Relaxed structures from a DFT study of Ni on Mo's site in free-standing monolayer 2H-MoSe2

They can include metastable forms and reference structures, such as a clean host or a free molecule. Learned potentials proposed many of the starting structures, and made any amorphous part.

A slab (Mo35NiSe72, charge -1, net moment 1 μB), relaxed in rev-vdW-DF2:
108
Lattice="19.8217 0 0 -9.9108 17.1661 0 0 0 19" pbc="T T F"
Se 3.319 1.916 7.687
Se 6.629 1.904 7.733
Se -0.009 2.034 7.656
Se -1.671 4.8 7.721
Se 4.964 4.789 7.732
Se 1.661 4.851 7.686
Se -0.005 7.656 7.749
Se -6.593 13.321 7.722
Se -3.285 13.335 7.75
Se -8.162 16.144 7.66
Se -4.883 16.18 7.687
Se 9.925 1.903 7.768
Se 13.215 1.893 7.794
Se 16.492 1.852 7.806
Se 8.267 4.772 7.761
Se 11.566 4.764 7.777
Se 14.862 4.751 7.783
Se -3.312 7.635 7.762
Se 6.61 7.643 7.768
Se 9.909 7.633 7.777
Se 13.211 7.626 7.772
Se 3.311 7.66 7.751
Se -4.955 10.481 7.761
Se -1.647 10.494 7.758
Se 1.659 10.507 7.768
Se 4.958 10.51 7.783
Se 8.246 10.496 7.794
Se 11.547 10.493 7.783
Se 0.017 13.35 7.769
Se 3.324 13.363 7.805
Se 6.63 13.39 7.849
Se 9.85 13.35 7.803
Se -1.623 16.204 7.752
Se 1.671 16.205 7.784
Se 5.003 16.212 7.851
Se 8.498 16.346 8.116
Ni 0.558 0.328 9.143
Mo 1.646 2.949 9.325
Mo -6.538 17.117 9.326
Mo 4.959 2.863 9.377
Mo 8.259 2.857 9.424
Mo 18.089 2.921 9.404
Mo -3.296 5.733 9.434
Mo 0.005 5.734 9.4
Mo 3.301 5.737 9.404
Mo 6.604 5.723 9.424
Mo 9.911 5.721 9.443
Mo 13.215 5.724 9.447
Mo -4.955 8.583 9.44
Mo -1.656 8.59 9.43
Mo 1.651 8.592 9.428
Mo 4.953 8.588 9.441
Mo 11.565 8.58 9.447
Mo -6.594 11.445 9.434
Mo -3.301 11.437 9.43
Mo -0.002 11.443 9.44
Mo 11.567 14.203 9.406
Mo -4.946 14.304 9.4
Mo -1.645 14.301 9.428
Mo -3.294 17.156 9.405
Mo 0.003 17.161 9.441
Mo 11.56 2.859 9.453
Mo 14.856 2.852 9.471
Mo 8.256 8.58 9.453
Mo 3.299 11.443 9.46
Mo 6.592 11.436 9.476
Mo 9.899 11.437 9.47
Mo 1.649 14.301 9.46
Mo 4.949 14.301 9.514
Mo 3.291 17.158 9.477
Mo 16.502 0.007 9.583
Mo 8.26 14.279 9.58
Se -0.015 1.793 10.869
Se -8.378 16.259 10.866
Se 3.269 1.888 10.993
Se 6.585 1.904 11.072
Se 9.896 1.906 11.111
Se 13.2 1.909 11.14
Se -1.632 4.786 11.1
Se 1.646 4.763 11.071
Se 4.942 4.751 11.072
Se 8.248 4.762 11.101
Se 11.56 4.77 11.119
Se 14.872 4.781 11.117
Se -3.3 7.633 11.109
Se 0 7.626 11.089
Se 3.297 7.622 11.098
Se 6.598 7.617 11.111
Se 9.912 7.625 11.119
Se 13.218 7.631 11.118
Se -4.951 10.492 11.11
Se -1.655 10.489 11.108
Se 1.64 10.482 11.116
Se 4.94 10.475 11.134
Se 8.252 10.475 11.14
Se 11.578 10.487 11.117
Se -0.013 13.346 11.117
Se -6.586 13.36 11.1
Se -3.308 13.354 11.089
Se -4.967 16.211 11.071
Se -1.663 16.211 11.098
Se 1.632 16.206 11.134
Se 16.525 1.95 11.164
Se 3.279 13.337 11.15
Se 6.579 13.311 11.195
Se 9.949 13.33 11.166
Se 4.907 16.206 11.195
Se 8.12 16.127 11.344

A slab (Mo35NiSe72, charge -2), relaxed in rev-vdW-DF2:
108
Lattice="19.8217 0 0 -9.9108 17.1661 0 0 0 19" pbc="T T F"
Se 3.311 1.911 7.691
Se 6.624 1.899 7.738
Se -0.019 2.026 7.656
Se -1.67 4.804 7.714
Se 4.957 4.787 7.738
Se 1.656 4.85 7.685
Se -6.586 13.317 7.714
Se -8.166 16.137 7.656
Se -4.883 16.175 7.685
Se 9.922 1.9 7.773
Se 13.211 1.89 7.796
Se 16.482 1.857 7.794
Se 8.263 4.771 7.765
Se 11.566 4.763 7.78
Se 14.865 4.758 7.783
Se -3.308 7.639 7.762
Se 6.606 7.642 7.773
Se 9.908 7.634 7.78
Se 13.213 7.628 7.774
Se -0.004 7.657 7.753
Se 3.309 7.66 7.757
Se -4.949 10.482 7.762
Se -1.643 10.495 7.762
Se 1.66 10.508 7.773
Se 4.956 10.512 7.786
Se 8.242 10.496 7.796
Se 11.554 10.493 7.783
Se -3.281 13.334 7.754
Se 0.02 13.349 7.773
Se 9.85 13.345 7.794
Se 3.326 13.364 7.81
Se 6.632 13.393 7.844
Se -1.623 16.201 7.757
Se 1.672 16.202 7.786
Se 5.004 16.212 7.844
Se 8.524 16.365 8.123
Ni 0.571 0.33 9.133
Mo 1.64 2.952 9.323
Mo -6.534 17.11 9.323
Mo 4.952 2.859 9.378
Mo 8.255 2.854 9.427
Mo 18.07 2.933 9.401
Mo -3.288 5.74 9.434
Mo 0.002 5.733 9.401
Mo 3.292 5.738 9.408
Mo 6.6 5.722 9.427
Mo 9.909 5.721 9.445
Mo 13.215 5.726 9.447
Mo -4.951 8.585 9.441
Mo -1.655 8.594 9.433
Mo 1.651 8.594 9.433
Mo 4.951 8.59 9.445
Mo 11.567 8.581 9.447
Mo -6.584 11.449 9.434
Mo -3.296 11.436 9.433
Mo 0 11.444 9.444
Mo 11.575 14.183 9.401
Mo -4.945 14.301 9.401
Mo -1.642 14.299 9.433
Mo -3.296 17.148 9.408
Mo 0.004 17.158 9.445
Mo 11.558 2.857 9.454
Mo 14.855 2.856 9.465
Mo 8.254 8.58 9.454
Mo 3.299 11.444 9.463
Mo 6.588 11.444 9.476
Mo 9.901 11.436 9.465
Mo 1.65 14.301 9.463
Mo 4.958 14.306 9.512
Mo 3.294 17.149 9.476
Mo 16.497 0.026 9.564
Mo 8.272 14.273 9.564
Se -0.037 1.766 10.856
Se -8.401 16.252 10.855
Se 3.259 1.881 10.989
Se 6.578 1.9 11.072
Se 9.895 1.904 11.113
Se 13.203 1.907 11.136
Se 4.934 4.747 11.072
Se -1.633 4.785 11.104
Se 1.637 4.756 11.074
Se 8.246 4.76 11.102
Se 11.561 4.77 11.118
Se 14.876 4.783 11.113
Se -3.297 7.635 11.111
Se -0.001 7.625 11.09
Se 3.295 7.622 11.101
Se 6.597 7.617 11.113
Se 9.912 7.627 11.118
Se 13.22 7.632 11.117
Se -4.947 10.493 11.111
Se -1.652 10.49 11.112
Se 1.642 10.484 11.121
Se 4.943 10.481 11.137
Se 8.253 10.48 11.136
Se 11.58 10.49 11.113
Se -0.01 13.346 11.121
Se 3.288 13.342 11.15
Se -6.584 13.359 11.104
Se -3.308 13.353 11.09
Se -4.974 16.205 11.074
Se -1.663 16.208 11.101
Se 1.638 16.206 11.137
Se 16.52 1.953 11.155
Se 6.595 13.331 11.192
Se 9.951 13.329 11.155
Se 4.932 16.212 11.192
Se 8.152 16.15 11.344
